Relaxed surfaces of YSiO2N (C2/c)

Miller indices refer to the conventional cell with roughly a = 12.2 Å, b = 7.0 Å, c = 10.0 Å, beta = 114.0°. A slab's termination, or an adsorbate's site, needn't be the most stable one. Unless it was free, the lattice is the bulk crystal's, which may come from another functional.

A (10-1) slab (18 N, 36 O, 18 Si and 18 Y atoms), relaxed in r2SCAN:
90
Lattice="7.0318 0 0 0 12.268 0 0 0 29.539" pbc="T T F"
O 4.444 5.046 7.779
O 6.103 11.18 7.779
Y 5.133 0.465 8.941
Y 5.414 6.599 8.941
Si 3.849 4.134 8.973
Si 6.698 10.268 8.973
O 4.281 2.539 9.164
N 2.169 4.001 9.181
O 6.266 8.673 9.164
N 1.347 10.135 9.181
O 3.121 0.03 9.44
O 0.395 6.164 9.44
Si 1.302 5.012 10.191
Si 2.213 11.146 10.191
Y 2.151 1.989 10.259
N 4.617 4.914 10.348
Y 1.364 8.123 10.259
N 5.931 11.048 10.348
O 6.163 1.333 10.879
O 4.385 7.467 10.879
O 0.509 3.974 11.209
O 3.007 10.108 11.209
N 2.153 6.039 11.281
N 1.363 12.173 11.281
Si 3.836 5.993 11.399
Si 6.711 12.127 11.399
Y 5.507 3.306 11.726
Y 5.041 9.44 11.726
O 2.971 2.643 12.137
O 0.545 8.776 12.137
O 4.161 5.464 12.919
O 6.387 11.598 12.919
Y 1.7 4.803 13.28
Y 1.816 10.937 13.28
Si 3.288 2.048 13.638
Si 0.227 8.182 13.638
N 4.982 2.06 13.701
N 5.566 8.194 13.701
O 6.676 4.075 13.812
O 3.872 10.209 13.812
O 2.84 0.516 14.01
O 0.676 6.65 14.01
N 2.474 3.022 14.77
Si 5.872 3.022 14.77
Y 5.274 6.089 14.77
N 1.042 9.156 14.77
Si 4.676 9.156 14.77
Y 5.274 12.223 14.77
O 2.84 5.529 15.529
O 0.676 11.663 15.529
O 6.676 1.97 15.727
O 3.872 8.104 15.727
N 4.982 3.985 15.838
N 5.566 10.119 15.838
Si 3.288 3.997 15.901
Si 0.227 10.131 15.901
Y 1.7 1.242 16.259
Y 1.816 7.376 16.259
O 4.161 0.581 16.62
O 6.387 6.715 16.62
O 2.971 3.402 17.403
O 0.545 9.536 17.403
Y 5.507 2.739 17.813
Y 5.041 8.873 17.813
Si 3.836 0.052 18.14
Si 6.711 6.186 18.14
N 2.153 0.005 18.259
O 0.509 2.071 18.33
N 1.363 6.139 18.259
O 3.007 8.205 18.33
O 6.163 4.712 18.66
O 4.385 10.846 18.66
N 4.617 1.131 19.191
N 5.931 7.265 19.191
Si 1.302 1.033 19.348
Y 2.151 4.056 19.28
Si 2.213 7.167 19.348
Y 1.364 10.19 19.28
O 3.121 6.015 20.1
O 0.395 12.149 20.1
N 2.169 2.044 20.358
O 4.281 3.506 20.375
N 1.347 8.178 20.358
O 6.266 9.64 20.375
Si 3.849 1.911 20.566
Y 5.133 5.58 20.598
Si 6.698 8.045 20.566
Y 5.414 11.714 20.598
O 4.444 0.999 21.76
O 6.103 7.133 21.76

A (110) slab (24 N, 48 O, 24 Si and 24 Y atoms), relaxed in r2SCAN with the first 42 atoms held:
120
Lattice="9.9194 0 0 -4.7885 13.1766 0 0 0 27.1936" pbc="T T F"
N 0.086 2.255 11.543
N -2.309 8.844 11.543
Si -0.555 3.829 11.59
Si -2.95 10.417 11.59
Y 7.968 1.01 11.655
Y 5.574 7.598 11.655
O 7.774 3.656 11.956
O 5.379 10.244 11.956
N 4.44 3.193 12.515
N 2.046 9.781 12.515
Si 5.045 1.608 12.569
O 0.474 4.636 12.582
Si 2.651 8.196 12.569
O -1.921 11.225 12.582
Y 2.123 2.691 12.715
Y -0.271 9.279 12.715
O 3.763 0.66 12.935
O 1.369 7.248 12.935
O 8.723 0.233 13.611
O 6.327 1.686 13.582
Y 6.328 4.254 13.597
O 6.329 6.821 13.611
O 3.933 8.274 13.582
Y 3.934 10.842 13.597
O 1.368 1.259 14.259
O -1.027 7.847 14.259
Y 0.614 5.817 14.478
Y -1.78 12.405 14.478
Si 0.086 0.311 14.624
O 2.263 3.871 14.611
Si -2.309 6.899 14.624
O -0.131 10.459 14.611
N -1.703 5.315 14.679
N -4.097 11.903 14.679
O 4.882 4.851 15.237
O 2.488 11.44 15.237
Y 7.082 0.909 15.539
Y 4.688 7.497 15.539
Si 3.292 4.679 15.603
Si 0.898 11.267 15.603
N 2.651 6.252 15.65
N 0.257 12.84 15.65
O -1.157 3.796 7.62
O -3.662 11.032 7.741
Y 8.76 1.633 7.854
O 1.512 4.825 8.329
O -0.874 11.477 8.374
Si 0.125 4.044 8.625
Si -2.313 10.663 8.571
O 4.427 1.242 8.673
N 0.683 2.394 8.721
O 2.12 7.81 8.725
N -1.726 9.068 8.688
Y 2.934 3.004 8.898
Y 0.475 9.579 8.875
O 7.15 1.925 9.102
O 4.858 8.742 9.377
Y 4.919 11.01 9.488
Si 5.581 1.894 9.614
Si 3.272 8.543 9.647
O 9.517 0.286 9.72
N 5.096 3.538 9.697
N 2.667 10.173 9.696
Y 7.129 4.719 9.839
O 7.223 6.787 10.007
N -0.508 4.644 10.085
Si -1.774 8.138 10.079
N -2.842 11.274 10.139
Si 0.685 1.465 10.164
Y 1.432 6.263 10.329
O -0.136 7.891 10.387
Y -0.989 12.676 10.352
O 2.286 1.295 10.452
O 2.834 4.369 10.76
O 0.424 10.965 10.819
N 5.657 1.044 11.073
Si 4.425 4.168 11.148
N 3.233 7.593 11.087
Si 2.039 10.786 11.149
O 5.453 5.376 11.494
O 2.963 12.04 11.597
O 7.299 3.055 15.597
O 4.809 9.72 15.7
Si 8.223 4.31 16.044
Si 5.837 10.927 16.046
N 9.393 0.875 16.121
N 7.029 7.503 16.107
O -0.082 4.131 16.374
O -2.492 10.726 16.434
O 2.845 0.624 16.741
Y 1.332 2.42 16.842
O 0.479 7.204 16.807
Y -1.089 8.832 16.865
Si 4.446 0.454 17.029
N 3.184 3.822 17.055
Si 2.116 6.958 17.114
N 0.85 10.452 17.109
O 3.039 8.309 17.187
Y 3.132 10.377 17.354
O 5.533 1.633 17.473
N 7.594 4.922 17.498
Si 6.99 6.553 17.547
N 5.166 11.558 17.497
Si 9.469 0.025 17.58
Y 5.343 4.086 17.706
O 5.404 6.354 17.817
O 3.112 13.171 18.091
Y -0.133 5.517 18.318
Y -2.591 12.092 18.296
O 0.704 0.677 18.52
N 2.069 6.028 18.506
O -1.777 7.286 18.469
N -0.341 12.702 18.473
Si 2.655 4.433 18.622
Si 0.218 11.052 18.569
O 1.217 3.618 18.82
O -1.17 10.27 18.865
Y 6.291 0.286 19.34
O 4.005 4.063 19.453
O 1.5 11.3 19.574

A (11-1) slab (12 N, 24 O, 12 Si and 12 Y atoms), relaxed in r2SCAN with the first 28 atoms held:
60
Lattice="7.0099 0 0 -0.095 10.0012 0 0 0 27.9195" pbc="T T F"
O 3.116 8.045 11.509
N 2.138 1.396 11.589
Si 3.834 1.451 11.616
O 4.198 3.044 11.698
N 5.945 6.646 12.139
Si 2.332 6.727 12.094
O 3.149 5.428 12.678
O 4.287 0.439 12.819
Y 5.187 4.565 13.007
Y 1.723 9.628 13.147
O 0.73 3.805 13.193
N 1.436 7.272 13.431
Si 6.749 7.248 13.508
O 6.341 8.837 13.566
O 0.757 1.185 14.353
Si 0.349 2.774 14.412
N 5.661 2.749 14.488
O 6.368 6.216 14.726
Y 5.375 0.394 14.773
Y 1.911 5.457 14.912
O 2.811 9.582 15.101
O 3.949 4.594 15.241
Si 4.766 3.295 15.826
N 1.153 3.376 15.781
O 2.899 6.978 16.221
Si 3.264 8.571 16.303
N 4.96 8.625 16.331
O 3.982 1.977 16.41
O 4.509 1.486 7.837
Si 3.819 0.355 8.781
N 2.121 0.316 8.906
O 4.002 8.716 8.851
Y 5.443 2.717 9.407
Y 1.793 8.145 9.485
O 6.509 7.242 9.561
O 0.43 2.247 9.895
Si 1.272 0.878 10.221
N 4.628 0.851 10.265
O 6.296 4.565 10.521
Si 6.773 6.122 10.708
N 1.486 6.05 10.776
O 0.399 9.526 10.795
Y 5.248 8.691 10.864
Y 1.645 3.719 11.29
Y 5.453 6.303 16.63
O 6.699 0.496 17.125
Y 1.849 1.331 17.055
N 5.611 3.972 17.143
Si 0.324 3.9 17.211
O 0.801 5.457 17.398
Si 5.825 9.144 17.699
N 2.47 9.171 17.655
O 6.667 7.775 18.025
Y 5.305 1.877 18.434
O 0.589 2.78 18.358
Y 1.655 7.305 18.512
N 4.976 9.706 19.013
O 3.096 1.306 19.068
Si 3.279 9.667 19.138
O 2.588 8.536 20.082

A (100) slab (12 N, 24 O, 12 Si and 12 Y atoms), relaxed in r2SCAN with the first 22 atoms held:
60
Lattice="7.0318 0 0 0 9.9194 0 0 0 26.4435" pbc="T T F"
Y 5.363 2.123 11.43
Y 1.669 7.082 11.43
N 4.925 4.44 11.747
N 2.107 9.399 11.747
O 2.826 2.814 11.841
Si 3.228 4.404 11.792
O 4.206 7.774 11.841
Si 3.804 9.364 11.792
O 4.212 0.474 13.004
O 2.82 5.433 13.004
Y 1.758 1.368 13.222
Y 5.274 6.328 13.222
O 6.336 2.263 13.439
O 0.696 7.223 13.439
O 6.342 4.882 14.603
O 0.69 9.842 14.603
N 1.409 3.257 14.697
Si 6.744 3.292 14.652
N 5.623 8.216 14.697
Si 0.288 8.252 14.652
Y 5.185 0.614 15.014
Y 1.847 5.574 15.014
O 4.059 9.703 7.814
O 2.504 4.731 7.925
Y 2.101 8.82 7.909
Si 3.294 5.624 9.008
O 2.925 7.287 9.02
N 2.06 0.733 9.132
Si 3.817 0.812 9.102
N 4.978 5.713 9.128
O 4.147 2.371 9.228
Y 1.826 3.204 9.401
O 0.459 8.692 9.673
Y 5.351 7.849 9.753
O 6.822 3.728 10.047
N 4.583 0.03 10.413
Si 1.18 0.083 10.448
Si 5.845 4.974 10.393
N 2.501 5.121 10.453
O 6.614 6.348 11.039
O 0.299 1.201 11.169
O 3.815 6.495 15.274
O 3.098 1.348 15.405
N 6.017 2.575 15.991
Si 4.696 7.614 15.995
N 1.067 7.666 16.031
Si 2.329 2.723 16.051
O 3.306 3.969 16.397
Y 1.835 9.767 16.69
O 3.974 8.924 16.77
Y 5.342 4.492 17.042
O 0.631 5.325 17.216
N 1.462 1.983 17.316
Si 0.301 6.885 17.341
N 5.576 6.964 17.311
O 6.441 0.409 17.423
Si 6.809 2.072 17.436
O 6.02 2.965 18.518
Y 5.617 8.796 18.535
O 0.543 7.913 18.63
